Relaxed structures: Pm-3m ThRh3(100) on Fm-3m TaN(100)

5 cells of ThRh3(100) on 8 of TaN(100), with [02-1] along [001]; the film is strained by −4.1% and −4.1% in the plane and +4.3% along its normal. The learned potential PET-MAD placed the film on the substrate, for up to three pairs of terminations. DFT then relaxed up to 6 Å on each side of the interface, with the rest of the substrate held and the rest of the film rigid, and the same atoms of each slab alone.

The interface (48 N, 45 Rh, 48 Ta and 15 Th atoms), relaxed in r2SCAN+rVV10:
156
Lattice="6.2063 6.2063 0 -6.2063 6.2063 0 0 0 38.4" pbc="T T F"
N -0.277 3.003 6.938
N 2.826 3.003 6.938
N -3.381 6.106 6.938
N -0.277 6.106 6.938
N 2.826 6.106 6.938
N 5.929 6.106 6.938
N -0.277 9.209 6.938
N 2.826 9.209 6.938
Ta 1.272 1.448 7.299
Ta -1.831 4.551 7.299
Ta 1.272 4.551 7.299
Ta 4.376 4.551 7.299
Ta -1.831 7.654 7.299
Ta 1.272 7.654 7.299
Ta 4.376 7.654 7.299
Ta 1.272 10.757 7.299
Ta -0.238 3.025 9.225
Ta 2.865 3.025 9.225
Ta -3.341 6.128 9.225
Ta -0.238 6.128 9.225
Ta 2.865 6.128 9.225
Ta 5.969 6.128 9.225
Ta -0.238 9.231 9.225
Ta 2.865 9.231 9.225
N 1.314 1.476 9.476
N -1.789 4.58 9.476
N 1.314 4.58 9.476
N 4.418 4.579 9.476
N -1.789 7.683 9.476
N 1.314 7.683 9.476
N 4.418 7.683 9.476
N 1.314 10.786 9.476
N -0.301 3.011 11.479
N 2.802 3.011 11.479
N -3.404 6.114 11.479
N -0.301 6.114 11.479
N 2.802 6.114 11.479
N 5.905 6.114 11.479
N -0.301 9.217 11.479
N 2.802 9.217 11.479
Ta 1.259 1.462 11.691
Ta -1.844 4.565 11.691
Ta 1.259 4.565 11.691
Ta 4.362 4.565 11.691
Ta -1.844 7.668 11.691
Ta 1.259 7.668 11.691
Ta 4.362 7.668 11.691
Ta 1.259 10.771 11.691
Ta -0.29 3.223 13.744
N -2.061 4.602 13.746
N 1.513 4.555 13.749
Ta 2.821 6.328 13.725
Ta -0.488 9.236 13.702
N 1.259 1.714 13.771
Ta 3.009 3.019 13.842
N 4.365 4.813 13.765
Ta -0.255 5.926 13.778
Ta -3.576 6.143 13.758
N -1.816 7.439 13.766
N 1.04 7.705 13.789
N 4.62 7.662 13.759
Ta 2.842 9.045 13.807
N 1.288 10.542 13.751
Ta -0.066 12.326 13.769
Ta 1.356 1.43 15.877
Ta -1.798 4.498 15.86
Ta 4.357 4.471 15.864
Ta 1.222 4.576 15.859
Ta 1.377 7.675 15.879
Ta 4.282 7.726 15.864
Ta -1.901 7.765 15.873
Ta 1.275 10.84 15.855
N -0.246 2.981 16.025
N -3.336 6.088 16.042
N -0.308 6.144 15.996
N 2.846 6.089 16.015
N 5.91 6.149 15.998
N -0.256 9.209 15.997
N 2.77 3.062 16.136
N 2.78 9.27 16.096
N 1.241 1.497 18.016
N -1.776 4.53 17.962
N 1.279 4.615 17.983
N 4.402 4.556 17.973
N 4.333 7.631 17.973
N -1.861 7.663 17.999
N 1.212 7.709 18.002
N 1.299 10.835 17.974
Ta -0.257 6.103 18.409
Ta 5.945 6.088 18.417
Ta -0.355 2.962 18.509
Ta -3.318 6.107 18.502
Ta 2.844 6.131 18.483
Ta -0.339 9.229 18.491
Ta 2.752 3.058 18.643
Ta 2.754 9.255 18.64
Rh -4.302 7.416 20.45
Rh 1.937 7.365 20.458
Rh -1.755 2.525 20.586
Rh 0.753 3.749 20.552
Rh -3.099 4.898 20.63
Rh 3.208 4.868 20.609
Rh -1.798 8.627 20.559
Rh 0.658 9.902 20.584
Rh -0.655 6.114 20.675
Rh 5.572 6.23 20.682
Rh 0.057 1.828 22.691
Rh 1.277 5.548 22.682
Rh -2.457 6.804 22.695
Rh -1.201 10.514 22.7
Th 2.522 3.056 22.836
Th -4.914 5.559 22.84
Th 3.724 6.814 22.846
Th 0.055 8.044 22.815
Rh 2.505 9.275 22.756
Th -1.205 4.276 22.868
Rh -1.821 2.44 24.938
Rh 0.67 3.688 24.928
Rh -3.07 4.93 24.933
Rh 3.142 4.925 24.919
Rh -0.588 6.176 24.89
Rh 5.624 6.17 24.89
Rh -4.301 7.418 24.927
Rh 1.892 7.401 24.931
Rh -1.826 8.656 24.913
Rh 0.651 9.888 24.924
Rh 0.037 1.824 27.037
Rh 1.278 5.548 27.037
Rh -2.445 6.789 27.037
Rh 2.52 9.271 27.037
Rh -1.204 10.513 27.037
Th 2.521 3.064 27.052
Th -1.203 4.306 27.052
Th -4.927 5.547 27.052
Th 3.762 6.788 27.052
Th 0.038 8.03 27.052
Rh -1.825 2.444 29.175
Rh 0.655 3.682 29.176
Rh -3.069 4.923 29.176
Rh 3.14 4.927 29.175
Rh -0.583 6.168 29.175
Rh 5.62 6.164 29.176
Rh -4.307 7.409 29.175
Rh 1.897 7.405 29.176
Rh -1.827 8.647 29.176
Rh 0.658 9.892 29.175
Rh 0.036 1.82 31.132
Rh 1.277 5.544 31.132
Rh -2.447 6.785 31.132
Rh 2.518 9.268 31.132
Rh -1.205 10.509 31.132
Th 2.518 3.062 31.377
Th -1.206 4.304 31.377
Th -4.93 5.545 31.377
Th 3.759 6.786 31.377
Th 0.035 8.027 31.377

The strained slab of Pm-3m ThRh3(100) alone (45 Rh and 15 Th atoms), relaxed in r2SCAN+rVV10:
60
Lattice="6.2063 6.2063 0 -6.2063 6.2063 0 0 0 24" pbc="T T F"
Rh -1.615 2.424 6.671
Rh 0.867 3.662 6.671
Rh -2.856 4.903 6.671
Rh 3.35 4.907 6.671
Rh -0.373 6.148 6.671
Rh 5.832 6.145 6.671
Rh -4.097 7.389 6.671
Rh 2.109 7.386 6.671
Rh -1.615 8.627 6.671
Rh 0.868 9.872 6.671
Th 2.73 3.044 8.696
Th -0.994 4.286 8.696
Th -4.717 5.527 8.696
Th 3.972 6.768 8.696
Th 0.248 8.009 8.696
Rh 0.248 1.803 8.78
Rh 1.489 5.527 8.78
Rh -2.235 6.768 8.78
Rh 2.73 9.25 8.78
Rh -0.994 10.492 8.78
Rh -1.614 2.424 10.838
Rh 0.869 3.665 10.838
Rh -2.855 4.907 10.838
Rh 3.351 4.907 10.838
Rh -0.373 6.148 10.838
Rh 5.834 6.148 10.838
Rh -4.097 7.389 10.838
Rh 2.11 7.389 10.838
Rh -1.614 8.63 10.838
Rh 0.868 9.872 10.838
Rh 0.247 1.805 12.958
Th 2.731 3.045 12.974
Th -0.992 4.287 12.974
Th -4.716 5.528 12.974
Rh 1.489 5.528 12.958
Rh -2.235 6.77 12.958
Th 3.973 6.769 12.974
Th 0.249 8.01 12.974
Rh 2.73 9.252 12.958
Rh -0.994 10.493 12.958
Rh -1.614 2.425 15.097
Rh 0.866 3.662 15.098
Rh -2.858 4.904 15.098
Rh 3.351 4.907 15.097
Rh -0.373 6.149 15.097
Rh 5.831 6.145 15.098
Rh -4.097 7.39 15.097
Rh 2.107 7.386 15.098
Rh -1.617 8.627 15.098
Rh 0.868 9.872 15.097
Rh 0.246 1.801 17.053
Rh 1.487 5.524 17.053
Rh -2.236 6.766 17.053
Rh 2.729 9.248 17.053
Rh -0.995 10.489 17.053
Th 2.728 3.043 17.299
Th -0.996 4.284 17.299
Th -4.72 5.526 17.299
Th 3.969 6.767 17.299
Th 0.245 8.008 17.299
